Relaxed surfaces of ULi4O5 (I4/m)

Miller indices refer to the conventional cell with roughly a = 6.7 Å, c = 4.4 Å. A slab's termination, or an adsorbate's site, needn't be the most stable one. Unless it was free, the lattice is the bulk crystal's, which may come from another functional.

A (103) slab (32 Li, 40 O and 8 U atoms), relaxed in r2SCAN with the first 30 atoms held:
80
Lattice="6.6911 0 0 -3.3456 10.2792 0 0 0 26.7892" pbc="T T F"
O -1.932 8.059 11.313
U 0 7.492 11.438
O 1.932 6.924 11.564
Li 3.885 6.281 11.706
O -0.581 5.606 11.855
Li 1.24 4.752 12.044
O 3.346 4.225 12.161
Li 5.452 3.699 12.277
O 0.581 2.845 12.466
Li 2.806 2.169 12.615
O 4.759 1.526 12.758
U 0 0.958 12.883
O 1.932 0.391 13.009
Li 0.539 10.027 13.151
O 2.764 9.352 13.3
Li -2.106 8.498 13.489
O 0 7.971 13.605
Li 2.106 7.444 13.722
O 3.927 6.59 13.911
Li -0.539 5.915 14.06
O 1.414 5.272 14.202
U 3.346 4.704 14.328
O 5.277 4.137 14.453
Li 0.539 3.494 14.596
O 2.764 2.818 14.745
Li 4.585 1.964 14.934
O 0 1.438 15.05
Li 2.106 0.911 15.167
O 3.927 0.057 15.356
Li 2.806 9.661 15.505
Li 1.487 3.351 7.887
O 0.386 1.823 8.025
O 3.334 3.027 8.018
Li 5.162 2.402 8.178
O 4.772 0.431 8.446
Li 2.931 1.196 8.541
U 3.349 10.216 8.525
O -1.425 9.781 8.655
O 2.86 8.373 8.961
Li 0.457 8.985 8.982
Li -2.023 7.436 9.312
O 0.002 7.065 9.392
Li 2.016 6.508 9.496
O 3.905 5.68 9.637
O 1.371 4.295 9.659
Li -0.501 5.076 9.827
O 5.329 3.206 10.046
U 3.359 3.772 9.966
Li 0.494 2.568 10.292
O 2.782 1.857 10.461
O 0.007 0.478 10.671
Li 4.577 0.971 10.695
Li -1.238 10.252 10.896
O 0.586 9.416 11.011
Li 2.822 8.693 11.211
O -1.973 9.01 15.616
U -0.007 8.436 15.734
O 1.966 7.849 15.868
Li 3.875 7.241 15.961
O -0.556 6.521 16.168
Li 1.348 5.875 16.302
O 3.373 5.193 16.521
Li -1.238 4.722 16.593
O 0.507 3.74 16.881
O 4.765 2.333 17.071
Li 2.83 3.123 17.107
U -0.032 1.853 17.242
O 1.863 1.317 17.294
Li 3.805 0.545 17.357
O 2.801 10.265 17.601
Li -2.024 9.377 17.65
O -0.021 8.911 17.756
Li 1.996 8.344 17.9
Li -0.55 7.027 18.228
O 3.989 7.541 18.252
O 1.499 6.404 18.462
Li 0.591 4.746 18.632
O -1.363 5.201 18.74
U 3.394 5.722 18.685
O 2.567 4.02 18.995
